Relaxed structures: Fm-3m SrF2(110) on Fm-3m NaBr(100)

3 cells of SrF2(110) on 4 of NaBr(100), with [001] along [001]; the film is strained by +2.0% and −3.8% in the plane and +1.1% along its normal. The learned potential PET-MAD placed the film on the substrate, for up to three pairs of terminations. DFT then relaxed up to 6 Å on each side of the interface, with the rest of the substrate held and the rest of the film rigid, and the same atoms of each slab alone.

The interface (28 Br, 54 F, 28 Na and 27 Sr atoms), relaxed in r2SCAN+rVV10:
137
Lattice="4.165 4.165 0 -8.3299 8.3299 0 0 0 50.4" pbc="T T F"
Br -2.081 6.242 6.67
Br 2.084 6.242 6.67
Br -6.246 10.407 6.67
Br -2.081 10.407 6.67
Na -4.162 4.162 6.799
Na 0.003 4.162 6.799
Na -8.327 8.327 6.799
Na -4.162 8.327 6.799
Na -2.074 2.085 9.66
Br 0 4.162 9.698
Na -6.239 6.25 9.66
Na -2.074 6.25 9.66
Br -4.165 8.327 9.698
Br 0 8.327 9.698
Na -6.239 10.415 9.66
Br -4.165 12.492 9.698
Na 0 0 12.63
Br -2.083 2.083 12.63
Br 2.083 2.083 12.63
Na -4.165 4.165 12.63
Na 0 4.165 12.63
Br -6.247 6.247 12.63
Br -2.083 6.247 12.63
Na -4.165 8.33 12.63
Br 0 0 15.575
Na -2.082 2.082 15.575
Na 2.083 2.083 15.575
Br -4.165 4.165 15.575
Br 0 4.165 15.575
Na -6.247 6.247 15.575
Na -2.083 6.247 15.575
Br -4.165 8.33 15.575
Na 0 0 18.521
Br -2.082 2.082 18.521
Br 2.083 2.083 18.521
Na -4.165 4.165 18.521
Na 0 4.165 18.521
Br -6.247 6.247 18.521
Br -2.083 6.247 18.521
Na -4.165 8.33 18.521
Br 0.041 0.048 21.378
Na 2.13 2.139 21.41
Br -0.001 4.141 21.532
Br -4.113 4.221 21.502
Na -2.029 6.307 21.526
Na 2.033 6.266 21.46
Br -4.195 8.336 21.531
Na -2.067 10.37 21.456
Na -8.144 8.513 24.136
Br 2.224 2.232 24.362
Br 2.024 6.191 24.412
Br -2.139 10.359 24.406
Br -1.927 6.414 24.462
Na -0.031 3.973 24.631
Na -3.949 4.38 24.59
Na -4.361 8.313 24.642
F -4.014 4.326 26.925
F 0.67 3.691 26.985
F -4.652 9.016 26.983
Sr 3.131 3.144 27.335
Sr 0.502 6.083 27.342
Sr -2.259 8.849 27.34
F -1.303 1.347 27.396
F -6.998 7.047 27.39
F -1.83 6.518 27.543
Sr -0.27 2.53 29.236
Sr -5.818 8.076 29.238
F 2.165 2.173 29.257
F -2.705 2.955 29.299
F -0.485 4.968 29.332
Sr -2.964 5.382 29.279
F -5.392 5.638 29.298
F -3.377 7.865 29.329
F 0.052 0.061 29.367
F -1.266 1.554 31.349
F -6.795 7.077 31.348
Sr 3.23 3.244 31.383
F 0.795 3.55 31.352
F -4.026 4.319 31.368
Sr 0.466 6.027 31.379
F -1.986 6.362 31.352
Sr -2.323 8.81 31.377
F -4.794 9.137 31.352
F 0.089 0.105 33.425
F 2.215 2.234 33.425
Sr -0.236 2.557 33.425
F -2.687 2.881 33.425
F -0.561 5.01 33.425
Sr -3.013 5.333 33.425
F -5.464 5.658 33.425
F -3.338 7.787 33.425
Sr -5.79 8.11 33.425
F -1.255 1.54 35.487
Sr 3.235 3.251 35.488
F 0.783 3.576 35.488
F -4.032 4.316 35.487
Sr 0.458 6.028 35.488
F -1.993 6.352 35.488
F -6.809 7.093 35.487
Sr -2.319 8.804 35.488
F -4.77 9.129 35.488
F 0.089 0.105 37.55
F 2.215 2.234 37.55
Sr -0.236 2.557 37.55
F -2.687 2.881 37.55
F -0.561 5.01 37.55
Sr -3.013 5.333 37.55
F -5.464 5.658 37.55
F -3.338 7.787 37.55
Sr -5.79 8.11 37.55
F -1.252 1.542 39.624
Sr 3.234 3.252 39.59
F 0.783 3.575 39.626
F -4.028 4.319 39.624
Sr 0.458 6.029 39.59
F -1.993 6.352 39.626
F -6.805 7.095 39.624
Sr -2.319 8.805 39.59
F -4.77 9.129 39.626
F 0.094 0.107 41.642
F 2.214 2.228 41.645
F -2.683 2.884 41.642
F -0.563 5.005 41.645
F -5.46 5.66 41.642
F -3.339 7.782 41.645
Sr -0.236 2.556 41.743
Sr -3.012 5.332 41.743
Sr -5.789 8.109 41.743
Sr 3.237 3.25 43.576
Sr 0.46 6.027 43.576
Sr -2.317 8.803 43.576
F -1.323 1.468 43.722
F 0.858 3.647 43.73
F -4.099 4.244 43.722
F -1.918 6.423 43.73
F -6.876 7.021 43.722
F -4.695 9.2 43.73

The strained slab of Fm-3m SrF2(110) alone (54 F and 27 Sr atoms), relaxed in r2SCAN+rVV10:
81
Lattice="4.165 4.165 0 -8.3299 8.3299 0 0 0 30.24" pbc="T T F"
F -1.323 1.467 6.882
F 0.859 3.647 6.878
F -4.1 4.243 6.882
F -1.918 6.423 6.878
F -6.876 7.02 6.882
F -4.695 9.2 6.878
Sr 3.238 3.25 7.034
Sr 0.461 6.027 7.034
Sr -2.316 8.804 7.034
Sr -0.235 2.557 8.861
Sr -3.011 5.334 8.861
Sr -5.788 8.11 8.861
F 0.096 0.11 8.962
F 2.214 2.229 8.961
F -2.681 2.886 8.962
F -0.562 5.006 8.961
F -5.457 5.663 8.962
F -3.339 7.783 8.961
F -1.252 1.541 10.985
Sr 3.235 3.251 11.017
F 0.783 3.575 10.985
F -4.029 4.318 10.985
Sr 0.458 6.028 11.017
F -1.994 6.352 10.985
F -6.806 7.094 10.985
Sr -2.318 8.805 11.017
F -4.77 9.128 10.985
F 0.089 0.105 13.057
F 2.215 2.234 13.057
Sr -0.236 2.557 13.057
F -2.687 2.881 13.057
F -0.561 5.01 13.057
Sr -3.013 5.333 13.057
F -5.464 5.658 13.057
F -3.338 7.787 13.057
Sr -5.79 8.11 13.057
F -1.255 1.54 15.12
Sr 3.235 3.251 15.12
F 0.783 3.576 15.12
F -4.032 4.316 15.12
Sr 0.458 6.028 15.12
F -1.993 6.352 15.12
F -6.809 7.093 15.12
Sr -2.319 8.804 15.12
F -4.77 9.129 15.12
F 0.089 0.105 17.183
F 2.215 2.234 17.182
Sr -0.236 2.557 17.182
F -2.687 2.881 17.183
F -0.561 5.01 17.182
Sr -3.013 5.333 17.182
F -5.464 5.658 17.183
F -3.338 7.787 17.182
Sr -5.79 8.11 17.182
Sr 3.234 3.252 19.222
Sr 0.458 6.029 19.222
Sr -2.319 8.805 19.222
F -1.252 1.542 19.256
F 0.783 3.575 19.258
F -4.028 4.319 19.256
F -1.993 6.352 19.258
F -6.805 7.095 19.256
F -4.77 9.129 19.258
F 0.094 0.107 21.275
F 2.214 2.228 21.277
F -2.683 2.884 21.275
F -0.563 5.005 21.277
F -5.46 5.66 21.275
F -3.339 7.782 21.277
Sr -0.236 2.556 21.375
Sr -3.012 5.332 21.375
Sr -5.789 8.109 21.375
Sr 3.237 3.25 23.208
Sr 0.46 6.027 23.208
Sr -2.317 8.803 23.208
F -1.323 1.468 23.354
F 0.858 3.647 23.362
F -4.099 4.244 23.354
F -1.918 6.423 23.362
F -6.876 7.021 23.354
F -4.695 9.2 23.362
